Relaxed structures from a DFT study of the 180° domain wall on (21-30) in wurtzite Al0.917Sc0.083N

They can include metastable forms and reference structures, such as a clean host or a free molecule. Learned potentials proposed many of the starting structures, and made any amorphous part.

The alloy with the wall at one place (Al99N108Sc9), relaxed in r2SCAN+rVV10:
216
Lattice="9.9922 0 -0.0021 0 8.3063 -0.0037 -0.0059 2.9526 27.8281" pbc="T T T"
N 2.618 0.207 0.343
Sc 4.738 0.237 0.365
N 7.559 0.238 0.372
Al 9.536 0.238 0.383
Al 2.042 1.913 0.711
N 0.097 1.985 0.74
Al 7.119 2.045 0.733
N 5.225 2.167 0.751
N 7.646 5.571 1.369
Al 9.565 5.583 1.416
Al 4.639 5.579 1.456
N 2.745 5.713 1.494
N 0.156 7.356 1.73
Al 7.102 7.323 1.76
Al 2.072 7.401 1.75
N 5.243 7.271 1.893
N 2.719 2.44 2.381
Al 4.6 2.59 2.441
N 7.653 2.619 2.443
Al 9.546 2.605 2.43
Al 7.063 4.404 2.735
N 0.087 4.384 2.757
Sc 2.151 4.363 2.837
N 5.127 4.372 2.83
N 7.696 7.96 3.427
N 2.669 7.939 3.49
Al 4.576 7.93 3.511
Al 9.587 7.959 3.451
N 0.192 1.425 3.78
Al 2.091 1.389 3.808
N 5.173 1.408 3.819
Al 7.078 1.393 3.779
N 7.688 5.09 4.366
Al 9.57 5.022 4.456
Al 4.586 5.008 4.557
N 2.701 5.043 4.683
N 0.186 6.781 4.819
Al 7.083 6.806 4.795
Al 2.089 6.794 4.88
N 5.182 6.776 4.877
N 7.723 1.863 5.471
N 2.647 2.029 5.517
Al 4.563 2.013 5.522
Al 9.606 1.979 5.491
N 0.111 3.802 5.843
Al 2.068 3.804 5.923
N 5.097 3.784 5.894
Sc 7.167 3.794 5.868
N 7.675 7.333 6.512
Al 9.581 7.36 6.521
N 2.684 7.392 6.573
Al 4.584 7.367 6.567
N 0.19 0.823 6.872
Al 2.088 0.842 6.898
N 5.174 0.836 6.889
Al 7.086 0.79 6.866
N 2.66 4.398 7.615
Al 4.564 4.396 7.597
Al 9.601 4.416 7.584
N 7.716 4.457 7.736
N 0.204 6.181 7.871
Al 2.096 6.186 7.911
N 5.164 6.175 7.927
Al 7.077 6.211 7.906
N 7.672 1.44 8.548
N 2.685 1.438 8.597
Al 4.588 1.433 8.594
Al 9.583 1.43 8.561
N 0.2 3.197 8.883
Al 2.089 3.203 8.946
N 5.173 3.206 8.951
Al 7.082 3.182 8.958
Al 9.601 6.797 9.549
N 7.719 6.9 9.513
N 2.655 6.778 9.621
Al 4.562 6.777 9.628
N 0.19 8.543 9.913
Al 2.088 8.555 9.95
Al 7.08 8.593 9.932
N 5.174 8.553 9.956
N 2.669 3.813 10.641
Al 4.566 3.802 10.649
Al 9.603 3.759 10.575
N 7.717 3.627 10.656
N 0.112 5.587 10.942
Al 2.068 5.585 10.978
N 5.089 5.582 10.994
Sc 7.168 5.577 10.981
Al 9.575 9.119 11.604
N 2.7 9.129 11.657
Al 4.586 9.128 11.67
N 7.665 9.111 11.671
N 0.255 2.532 11.813
Al 2.118 2.589 11.962
N 5.149 2.606 12.02
Al 7.057 2.561 12.044
N 2.673 6.196 12.683
Al 4.562 6.188 12.71
Al 9.591 6.249 12.679
N 7.718 6.219 12.86
N 5.151 7.943 13.014
N 0.173 8.003 12.997
Al 2.093 7.96 13.003
Al 7.08 7.956 13.037
N 2.599 3.212 13.697
Al 4.573 3.229 13.712
N 7.59 3.202 13.734
Sc 9.714 3.192 13.658
N 0.253 5.095 13.933
Al 2.132 5.012 14.033
N 5.145 4.987 14.062
Al 7.079 4.964 14.091
N 2.176 8.538 14.81
Al 0.255 8.561 14.83
Al 5.232 8.566 14.806
N 7.14 8.574 14.799
N 4.641 2.002 15.15
Al 2.73 1.985 15.157
Al 7.735 1.984 15.18
N 9.646 1.943 15.272
N 2.259 5.57 15.834
Sc 0.133 5.576 15.886
Al 5.234 5.584 15.863
N 7.221 5.579 15.889
Al 2.774 7.344 16.144
N 4.664 7.357 16.146
Al 7.719 7.409 16.138
N 9.6 7.497 16.211
N 2.15 2.6 16.844
Al 5.238 2.596 16.838
N 7.124 2.591 16.841
Al 0.247 2.545 16.928
Al 7.714 4.317 17.231
Al 2.763 4.368 17.177
N 4.658 4.368 17.18
N 9.594 4.242 17.351
N 7.086 8.039 17.781
N 2.188 7.939 17.861
Al 0.276 7.962 17.908
Al 5.213 7.969 17.856
Al 2.747 9.721 18.199
N 4.639 9.734 18.213
Al 7.733 9.737 18.215
N 9.64 9.69 18.283
N 7.083 4.81 18.914
Al 5.209 4.927 18.905
N 2.183 4.955 18.892
Al 0.273 4.923 18.962
Al 2.748 6.741 19.233
N 4.693 6.744 19.239
Sc 7.673 6.74 19.248
N 9.763 6.724 19.247
N 2.143 10.308 19.881
Al 5.239 10.3 19.923
N 7.143 10.271 19.945
Al 0.239 10.297 19.957
Al 7.736 3.729 20.294
Al 2.739 3.761 20.253
N 4.635 3.76 20.268
N 9.644 3.757 20.317
Al 0.272 7.333 20.969
N 2.184 7.345 20.954
Al 5.209 7.347 20.989
N 7.091 7.378 21.109
Al 2.74 9.142 21.233
N 4.641 9.128 21.289
Al 7.734 9.121 21.327
N 9.634 9.096 21.293
N 2.143 4.377 21.932
Al 0.243 4.368 21.997
Al 5.238 4.366 21.956
N 7.144 4.369 21.983
Al 2.74 6.116 22.297
N 4.641 6.13 22.325
N 9.639 6.142 22.31
Al 7.737 6.139 22.354
N 2.091 9.819 22.844
Al 0.212 9.733 22.979
Al 5.271 9.721 22.987
N 7.174 9.738 23.02
Al 2.736 3.21 23.29
N 4.647 3.186 23.302
Al 7.739 3.2 23.354
N 9.634 3.194 23.358
N 2.105 6.586 24
Al 0.221 6.701 24.028
Al 5.274 6.714 24.021
N 7.177 6.72 24.056
Sc 2.696 8.529 24.301
N 4.78 8.494 24.34
Al 7.744 8.511 24.356
N 9.674 8.51 24.353
N 2.147 3.752 25.009
Al 5.236 3.775 25.004
Al 0.248 3.766 25.063
N 7.131 3.783 25.052
Al 2.746 5.486 25.384
Al 7.75 5.536 25.406
N 9.631 5.527 25.395
N 4.661 5.55 25.41
Al 5.298 9.103 26.051
N 7.199 9.116 26.076
Al 0.187 9.155 26.083
N 2.035 9.251 26.065
N 4.645 10.834 26.244
Al 2.728 10.916 26.37
Al 7.707 10.899 26.387
N 9.61 10.913 26.413
N 2.108 5.985 27.061
Al 0.205 6.115 27.089
Al 5.289 6.218 27.088
N 7.22 6.167 27.085
Al 7.758 7.917 27.418
N 9.72 7.912 27.444
Sc 2.628 7.919 27.451
N 4.757 7.966 27.454

The alloy with the wall at one place (Al99N108Sc9), relaxed in r2SCAN+rVV10:
216
Lattice="9.9922 0 0.0003 0 8.3063 -0.0035 0.0008 2.9532 27.8283" pbc="T T T"
N 2.669 0.264 0.377
Al 4.579 0.276 0.372
N 7.665 0.264 0.368
Al 9.584 0.267 0.398
Al 2.082 1.998 0.743
N 5.185 2.013 0.716
Al 7.099 1.998 0.729
N 0.177 1.958 0.846
N 2.592 5.588 1.42
Al 4.577 5.593 1.426
N 7.573 5.59 1.442
Sc 9.703 5.594 1.458
Al 2.107 7.402 1.732
N 5.143 7.373 1.719
Al 7.051 7.38 1.688
N 0.242 7.508 1.773
N 2.704 2.597 2.413
Al 4.59 2.605 2.404
N 7.67 2.62 2.406
Al 9.573 2.563 2.498
Al 2.116 4.351 2.792
N 5.146 4.386 2.761
Al 7.058 4.362 2.755
N 0.251 4.252 2.906
N 7.712 8.048 3.325
Al 4.563 7.961 3.442
N 2.664 7.957 3.453
Al 9.599 7.999 3.458
Al 2.085 1.426 3.777
N 5.181 1.422 3.77
Al 7.084 1.447 3.772
N 0.189 1.417 3.865
N 7.719 4.814 4.456
Al 9.606 4.907 4.529
N 2.665 4.979 4.484
Al 4.562 4.972 4.475
N 0.121 6.742 4.824
Al 2.076 6.756 4.807
N 5.081 6.757 4.801
Sc 7.164 6.754 4.816
N 2.691 2.021 5.451
Al 4.592 2.008 5.475
N 7.673 1.974 5.511
Al 9.581 2.005 5.542
Al 2.09 3.777 5.83
N 5.181 3.781 5.817
Al 7.087 3.742 5.851
N 0.191 3.766 5.904
N 2.646 7.361 6.522
Al 4.56 7.353 6.518
Al 9.613 7.359 6.579
N 7.732 7.393 6.683
N 5.186 0.813 6.828
Al 2.094 0.853 6.804
N 0.192 0.829 6.896
Al 7.084 0.828 6.894
N 2.686 4.391 7.504
Al 4.588 4.385 7.51
N 7.678 4.384 7.548
Al 9.583 4.38 7.578
Al 2.091 6.13 7.865
N 0.188 6.15 7.92
N 5.184 6.152 7.854
Al 7.086 6.152 7.924
N 2.742 1.53 8.413
Al 4.62 1.445 8.518
N 7.643 1.445 8.59
Al 9.546 1.429 8.586
N 0.181 3.192 8.932
Al 2.092 3.223 8.863
N 5.188 3.221 8.865
Al 7.083 3.217 8.919
N 2.728 6.599 9.562
Al 4.611 6.703 9.572
N 7.643 6.732 9.632
Al 9.545 6.741 9.616
Sc 2.134 8.541 9.863
N 5.147 8.502 9.88
Al 7.079 8.523 9.927
N 0.051 8.533 9.956
N 2.673 3.769 10.58
Al 4.574 3.788 10.561
N 7.698 3.797 10.62
Al 9.588 3.784 10.642
Al 2.074 5.505 10.938
N 5.186 5.545 10.967
Al 7.076 5.547 10.99
N 0.169 5.563 10.979
Al 4.635 9.143 11.592
N 7.631 9.122 11.648
N 2.78 9.274 11.628
Al 9.526 9.138 11.679
N 5.218 2.573 11.798
Al 7.104 2.597 11.936
N 0.175 2.591 11.992
Al 2.103 2.635 11.957
N 2.682 6.023 12.612
Al 4.59 6.176 12.648
N 7.629 6.164 12.675
Al 9.56 6.183 12.667
N 0.06 7.946 13.034
Al 7.077 7.923 12.992
Sc 2.18 7.95 13.02
N 5.109 7.957 13.007
N 7.217 3.18 13.735
Al 0.272 3.204 13.786
N 2.256 3.178 13.778
Sc 5.102 3.172 13.753
Al 2.749 4.939 14.13
Al 7.746 4.929 14.11
N 9.671 4.95 14.105
N 4.662 5.102 14.179
Al 5.279 8.507 14.848
N 7.203 8.538 14.768
Al 0.18 8.565 14.827
N 2.062 8.66 14.897
Al 7.755 2.007 15.097
N 9.65 2.037 15.142
Al 2.731 2.021 15.214
N 4.607 1.883 15.277
N 2.092 5.412 15.806
Al 0.218 5.53 15.814
N 7.201 5.557 15.816
Al 5.3 5.569 15.854
Al 7.757 7.354 16.127
Sc 2.705 7.325 16.236
N 4.772 7.326 16.202
N 9.684 7.335 16.185
N 7.153 2.597 16.8
Al 0.249 2.604 16.865
N 2.146 2.597 16.916
Al 5.251 2.578 16.894
Al 2.747 4.348 17.213
Al 7.749 4.341 17.171
N 4.651 4.365 17.188
N 9.647 4.372 17.208
N 7.143 8.036 17.768
Al 0.251 7.958 17.919
Al 5.262 7.976 17.892
N 2.137 7.997 18.077
N 9.646 9.731 18.221
Al 7.746 9.754 18.182
Al 2.748 9.749 18.292
N 4.653 9.73 18.271
N 7.1 4.811 18.863
Al 5.219 4.928 18.907
Al 0.277 4.968 18.903
N 2.194 4.983 18.922
Sc 7.665 6.742 19.263
N 9.736 6.741 19.258
Al 2.771 6.758 19.324
N 4.724 6.751 19.273
Al 0.249 10.32 19.928
N 7.159 10.285 19.907
N 2.149 10.344 19.978
Al 5.252 10.312 19.959
Al 7.744 3.742 20.258
Al 2.748 3.794 20.303
N 4.648 3.777 20.297
N 9.654 3.787 20.26
Al 0.278 7.352 20.956
N 2.183 7.352 21.018
Al 5.224 7.365 21.021
N 7.107 7.409 21.125
Al 2.747 9.14 21.316
N 4.636 9.138 21.311
N 9.662 9.125 21.283
Al 7.747 9.16 21.3
N 7.16 4.393 21.944
Al 0.243 4.384 21.966
N 2.147 4.391 21.998
Al 5.25 4.387 21.987
N 4.633 6.145 22.338
Al 7.746 6.141 22.343
N 9.658 6.166 22.289
Al 2.747 6.151 22.355
N 7.103 9.843 22.914
Al 0.283 9.725 22.975
N 2.19 9.735 23.023
Al 5.22 9.756 22.999
Al 7.745 3.231 23.323
N 9.655 3.172 23.306
Al 2.75 3.21 23.355
N 4.646 3.219 23.358
N 7.084 6.604 24.025
Al 5.212 6.718 24.042
Al 0.28 6.751 23.98
N 2.189 6.747 24.063
N 9.763 8.541 24.339
Al 2.762 8.534 24.384
N 4.703 8.534 24.39
Sc 7.675 8.532 24.383
Al 0.254 3.769 25.001
N 7.138 3.746 25.059
N 2.155 3.792 25.062
Al 5.243 3.775 25.071
N 9.594 5.5 25.197
Al 7.718 5.504 25.368
Al 2.763 5.554 25.433
N 4.662 5.55 25.432
Al 0.291 9.19 26.045
N 2.188 9.133 26.105
Al 5.211 9.153 26.14
N 7.072 9.196 26.236
Al 2.738 10.912 26.411
N 4.648 10.914 26.411
Al 7.744 10.916 26.424
N 9.681 10.943 26.392
Sc 0.095 6.153 27.062
N 2.214 6.156 27.125
Al 5.26 6.179 27.108
N 7.243 6.169 27.098
N 9.582 8.073 27.323
Al 2.747 7.912 27.447
N 4.665 7.923 27.465
Al 7.69 7.975 27.477

The alloy with the wall at one place (Al99N108Sc9), relaxed in r2SCAN+rVV10:
216
Lattice="9.9922 0 0 0 8.3063 0 0.0017 2.9416 27.8295" pbc="T T T"
N 2.671 0.265 0.377
Al 4.581 0.276 0.372
N 7.667 0.265 0.368
Al 9.586 0.267 0.398
Al 2.085 1.999 0.744
N 5.188 2.014 0.716
Al 7.102 1.999 0.73
N 0.179 1.959 0.846
N 2.595 5.589 1.421
Al 4.58 5.594 1.427
N 7.575 5.591 1.444
Sc 9.706 5.595 1.458
Al 2.11 7.403 1.733
N 5.146 7.374 1.721
Al 7.053 7.381 1.689
N 0.245 7.509 1.773
N 2.707 2.599 2.414
Al 4.593 2.606 2.406
N 7.673 2.621 2.407
Al 9.576 2.564 2.497
Al 2.119 4.352 2.794
N 5.149 4.387 2.764
Al 7.06 4.363 2.756
N 0.254 4.253 2.907
N 7.715 8.05 3.325
Al 4.566 7.963 3.444
N 2.667 7.958 3.454
Al 9.601 8 3.457
Al 2.088 1.428 3.778
N 5.184 1.424 3.772
Al 7.087 1.449 3.774
N 0.192 1.419 3.864
N 7.722 4.814 4.459
Al 9.609 4.908 4.529
N 2.668 4.98 4.486
Al 4.565 4.973 4.478
N 0.125 6.743 4.821
Al 2.08 6.758 4.808
N 5.083 6.759 4.803
Sc 7.166 6.755 4.816
N 2.694 2.023 5.452
Al 4.596 2.01 5.477
N 7.676 1.976 5.513
Al 9.583 2.007 5.54
Al 2.093 3.778 5.834
N 5.184 3.783 5.821
Al 7.09 3.743 5.855
N 0.194 3.767 5.905
N 2.65 7.362 6.525
Al 4.564 7.354 6.522
Al 9.616 7.359 6.575
N 7.735 7.394 6.682
N 5.189 0.815 6.831
Al 2.098 0.855 6.806
N 0.196 0.829 6.891
Al 7.087 0.828 6.896
N 2.689 4.391 7.508
Al 4.591 4.388 7.516
N 7.681 4.385 7.553
Al 9.588 4.381 7.58
Al 2.094 6.131 7.866
N 0.192 6.153 7.914
N 5.185 6.156 7.86
Al 7.085 6.155 7.923
N 2.747 1.531 8.414
Al 4.624 1.448 8.521
N 7.646 1.443 8.592
Al 9.55 1.429 8.577
N 0.186 3.186 8.932
Al 2.099 3.22 8.869
N 5.19 3.223 8.872
Al 7.083 3.212 8.921
N 2.735 6.595 9.568
Al 4.615 6.703 9.588
N 7.646 6.741 9.63
Al 9.539 6.743 9.608
N 0.064 8.53 9.942
Sc 2.137 8.534 9.861
N 5.154 8.506 9.886
Al 7.083 8.527 9.943
N 2.685 3.773 10.59
Al 4.582 3.803 10.57
N 7.697 3.785 10.626
Al 9.581 3.782 10.637
N 0.134 5.549 10.927
Al 2.064 5.494 10.911
N 5.186 5.549 10.961
Al 7.105 5.537 10.961
N 7.658 9.136 11.64
Al 4.647 9.159 11.582
Al 9.571 9.164 11.64
N 2.755 9.281 11.609
N 5.219 2.581 11.807
N 0.191 2.603 11.996
Al 2.11 2.639 11.966
Al 7.104 2.588 11.953
N 2.121 6.003 12.706
Al 0.224 6.124 12.731
Al 5.286 6.214 12.745
N 7.213 6.152 12.749
Sc 2.668 7.928 13.089
Al 7.757 7.909 13.072
N 9.722 7.916 13.078
N 4.796 7.983 13.061
N 7.209 3.189 13.746
Al 0.281 3.195 13.797
N 2.276 3.177 13.788
Sc 5.084 3.187 13.756
Al 7.766 4.946 14.085
Al 2.738 4.963 14.107
N 9.657 4.951 14.098
N 4.62 5.15 14.133
Al 5.315 8.509 14.806
N 7.223 8.537 14.76
Al 0.198 8.556 14.807
N 2.048 8.656 14.865
Al 7.756 2.019 15.105
N 9.655 2.032 15.143
Al 2.736 2.015 15.216
N 4.618 1.882 15.274
N 2.094 5.412 15.81
Al 0.218 5.527 15.824
Al 5.289 5.577 15.841
N 7.198 5.555 15.809
Al 7.76 7.351 16.137
Sc 2.703 7.33 16.234
N 4.778 7.339 16.188
N 9.691 7.334 16.185
N 7.155 2.596 16.806
Al 0.251 2.599 16.866
N 2.149 2.591 16.916
Al 5.253 2.576 16.891
Al 2.747 4.345 17.209
Al 7.745 4.343 17.167
N 4.652 4.367 17.175
N 9.646 4.367 17.208
N 7.145 8.036 17.771
Al 0.253 7.956 17.919
Al 5.262 7.978 17.883
N 2.14 7.996 18.075
N 9.648 9.729 18.222
Al 7.748 9.754 18.185
Al 2.751 9.748 18.295
N 4.655 9.731 18.27
N 7.1 4.811 18.861
Al 5.22 4.929 18.901
Al 0.278 4.965 18.903
N 2.196 4.98 18.92
Sc 7.665 6.74 19.264
N 9.738 6.738 19.257
Al 2.773 6.755 19.322
N 4.726 6.751 19.267
Al 0.251 10.319 19.929
N 7.161 10.285 19.908
N 2.15 10.343 19.979
Al 5.254 10.312 19.958
Al 7.745 3.742 20.257
Al 2.75 3.793 20.302
N 4.649 3.778 20.293
N 9.655 3.786 20.26
Al 0.28 7.351 20.955
N 2.185 7.351 21.016
Al 5.225 7.365 21.018
N 7.108 7.409 21.125
Al 2.748 9.139 21.317
N 4.638 9.137 21.31
N 9.664 9.123 21.283
Al 7.749 9.16 21.301
N 7.162 4.393 21.943
Al 0.245 4.383 21.965
N 2.149 4.39 21.997
Al 5.251 4.387 21.985
N 4.635 6.145 22.336
Al 7.747 6.14 22.343
N 9.659 6.166 22.289
Al 2.748 6.15 22.355
N 7.104 9.843 22.915
Al 0.285 9.724 22.975
N 2.191 9.734 23.024
Al 5.221 9.756 22.999
Al 7.747 3.231 23.322
N 9.657 3.172 23.306
Al 2.752 3.209 23.354
N 4.648 3.219 23.357
N 7.086 6.604 24.025
Al 5.213 6.718 24.041
Al 0.281 6.751 23.98
N 2.191 6.746 24.062
N 9.765 8.541 24.34
Al 2.764 8.534 24.384
N 4.705 8.534 24.39
Sc 7.677 8.532 24.384
Al 0.256 3.769 25.001
N 7.14 3.746 25.059
N 2.157 3.792 25.062
Al 5.245 3.775 25.071
N 9.596 5.5 25.197
Al 7.72 5.504 25.368
Al 2.765 5.554 25.433
N 4.664 5.55 25.432
Al 0.294 9.19 26.045
N 2.191 9.133 26.105
Al 5.213 9.154 26.141
N 7.074 9.197 26.237
Al 2.74 10.913 26.412
N 4.651 10.915 26.411
Al 7.746 10.916 26.424
N 9.683 10.943 26.392
Sc 0.097 6.153 27.062
N 2.217 6.157 27.125
Al 5.262 6.18 27.108
N 7.245 6.17 27.099
N 9.584 8.074 27.324
Al 2.749 7.913 27.448
N 4.668 7.924 27.466
Al 7.692 7.975 27.478

The alloy with the wall at one place (Al99N108Sc9), relaxed in r2SCAN+rVV10:
216
Lattice="9.9922 0 0 0 8.3063 0 0.0017 2.9416 27.8295" pbc="T T T"
N 2.672 0.264 0.379
Al 4.582 0.276 0.374
N 7.668 0.264 0.369
Al 9.587 0.267 0.4
Al 2.085 1.998 0.745
N 5.189 2.014 0.717
Al 7.103 1.998 0.73
N 0.18 1.959 0.847
N 2.595 5.588 1.422
Al 4.58 5.594 1.428
N 7.576 5.591 1.444
Sc 9.707 5.595 1.459
Al 2.111 7.402 1.735
N 5.146 7.373 1.722
Al 7.054 7.38 1.69
N 0.246 7.509 1.775
N 2.707 2.598 2.415
Al 4.593 2.606 2.406
N 7.673 2.621 2.407
Al 9.576 2.564 2.498
Al 2.119 4.351 2.795
N 5.149 4.387 2.764
Al 7.06 4.363 2.756
N 0.254 4.253 2.908
N 7.715 8.049 3.326
Al 4.566 7.963 3.445
N 2.667 7.958 3.456
Al 9.602 8 3.459
Al 2.088 1.428 3.779
N 5.184 1.423 3.772
Al 7.087 1.448 3.773
N 0.192 1.418 3.865
N 7.722 4.815 4.457
Al 9.609 4.908 4.529
N 2.668 4.98 4.488
Al 4.565 4.973 4.478
N 0.124 6.743 4.825
Al 2.079 6.757 4.811
N 5.083 6.758 4.804
Sc 7.166 6.755 4.817
N 2.693 2.023 5.453
Al 4.594 2.01 5.476
N 7.676 1.977 5.511
Al 9.583 2.007 5.541
Al 2.093 3.778 5.836
N 5.183 3.782 5.821
Al 7.089 3.744 5.852
N 0.194 3.768 5.905
N 2.648 7.361 6.529
Al 4.562 7.354 6.521
Al 9.616 7.36 6.58
N 7.734 7.395 6.683
N 5.188 0.815 6.828
Al 2.095 0.855 6.806
N 0.194 0.831 6.895
Al 7.086 0.83 6.893
N 2.688 4.392 7.512
Al 4.589 4.387 7.516
N 7.68 4.387 7.547
Al 9.586 4.382 7.577
Al 2.094 6.131 7.875
N 0.192 6.152 7.922
N 5.186 6.155 7.859
Al 7.088 6.155 7.923
N 2.744 1.533 8.412
Al 4.62 1.447 8.517
N 7.644 1.449 8.588
Al 9.547 1.431 8.582
N 0.184 3.192 8.93
Al 2.096 3.223 8.875
N 5.187 3.221 8.872
Al 7.083 3.22 8.918
N 2.731 6.598 9.578
Al 4.614 6.704 9.581
N 7.647 6.738 9.63
Al 9.552 6.742 9.618
N 0.054 8.536 9.949
Sc 2.136 8.546 9.864
N 5.146 8.508 9.881
Al 7.078 8.528 9.924
N 2.664 3.754 10.601
Al 4.573 3.785 10.569
N 7.699 3.803 10.614
Al 9.593 3.793 10.629
Al 2.09 5.499 10.956
N 5.186 5.546 10.971
N 0.178 5.569 10.982
Al 7.08 5.552 10.979
Al 4.63 9.149 11.591
N 7.631 9.126 11.644
N 2.768 9.278 11.629
Al 9.529 9.124 11.669
N 5.242 2.577 11.82
Al 7.1 2.604 11.94
N 0.145 2.595 12.009
Al 2.067 2.635 12.015
N 2.713 5.973 12.672
Al 4.595 6.146 12.682
N 7.659 6.172 12.674
Al 9.552 6.175 12.685
N 0.075 7.945 13.026
Sc 2.206 7.939 13.019
Al 7.069 7.932 12.979
N 5.09 7.956 12.997
N 2.605 3.166 13.735
Sc 4.728 3.201 13.705
N 7.562 3.205 13.686
Al 9.534 3.213 13.693
Al 2.027 4.884 14.036
N 0.087 4.967 14.029
Al 7.129 5.011 14.052
N 5.236 5.126 14.089
Al 5.271 8.502 14.838
N 7.187 8.524 14.762
Al 0.192 8.58 14.811
N 2.071 8.663 14.887
Al 7.711 1.977 15.144
Al 2.739 2.016 15.22
N 9.617 2.021 15.16
N 4.648 1.882 15.284
N 2.099 5.407 15.826
Al 0.196 5.538 15.844
Al 5.32 5.582 15.891
N 7.254 5.573 15.865
Al 7.776 7.361 16.131
Sc 2.697 7.311 16.224
N 4.761 7.322 16.196
N 9.695 7.349 16.179
N 7.146 2.604 16.819
Al 0.256 2.6 16.851
N 2.152 2.593 16.912
Al 5.254 2.58 16.898
Al 2.753 4.345 17.205
Al 7.765 4.34 17.183
N 4.656 4.366 17.185
N 9.655 4.361 17.215
N 7.143 8.045 17.765
Al 0.26 7.962 17.919
Al 5.26 7.98 17.887
N 2.145 7.993 18.073
N 9.652 9.733 18.221
Al 7.752 9.756 18.192
Al 2.751 9.745 18.291
N 4.654 9.731 18.274
N 7.105 4.81 18.872
Al 5.225 4.927 18.912
Al 0.287 4.964 18.907
N 2.203 4.978 18.922
Sc 7.667 6.743 19.258
N 9.74 6.739 19.253
Al 2.776 6.755 19.321
N 4.731 6.75 19.27
Al 0.254 10.32 19.929
N 7.163 10.285 19.913
N 2.154 10.341 19.978
Al 5.256 10.31 19.961
Al 7.749 3.741 20.264
Al 2.753 3.792 20.304
N 4.652 3.775 20.299
N 9.659 3.785 20.263
N 2.188 7.35 21.016
Al 0.282 7.35 20.953
Al 5.23 7.363 21.02
N 7.113 7.407 21.123
Al 2.751 9.138 21.316
N 4.64 9.135 21.313
N 9.667 9.123 21.283
Al 7.752 9.158 21.303
N 7.164 4.391 21.949
Al 0.248 4.382 21.968
N 2.152 4.389 21.999
Al 5.254 4.385 21.989
N 4.638 6.144 22.338
Al 7.751 6.139 22.343
N 9.663 6.165 22.289
Al 2.751 6.149 22.355
N 7.107 9.841 22.917
Al 0.288 9.723 22.976
N 2.194 9.733 23.024
Al 5.224 9.754 23.001
Al 7.749 3.229 23.326
N 9.659 3.17 23.308
Al 2.755 3.208 23.356
N 4.65 3.217 23.36
N 7.088 6.604 24.026
Al 0.284 6.75 23.98
Al 5.215 6.717 24.042
N 2.193 6.745 24.063
N 9.768 8.54 24.34
Al 2.766 8.533 24.385
N 4.707 8.533 24.391
Sc 7.68 8.531 24.386
Al 0.258 3.768 25.002
N 7.142 3.745 25.061
N 2.159 3.791 25.064
Al 5.247 3.774 25.073
N 9.598 5.499 25.197
N 4.666 5.549 25.433
Al 7.722 5.503 25.368
Al 2.767 5.553 25.433
Al 0.295 9.19 26.046
N 2.192 9.132 26.106
Al 5.215 9.153 26.142
N 7.075 9.196 26.238
Al 2.742 10.912 26.413
N 4.652 10.914 26.413
Al 7.748 10.915 26.426
N 9.685 10.943 26.394
Sc 0.099 6.153 27.062
N 2.218 6.156 27.125
Al 5.263 6.179 27.108
N 7.246 6.169 27.099
N 9.586 8.073 27.324
Al 2.75 7.912 27.449
N 4.669 7.923 27.467
Al 7.693 7.974 27.479
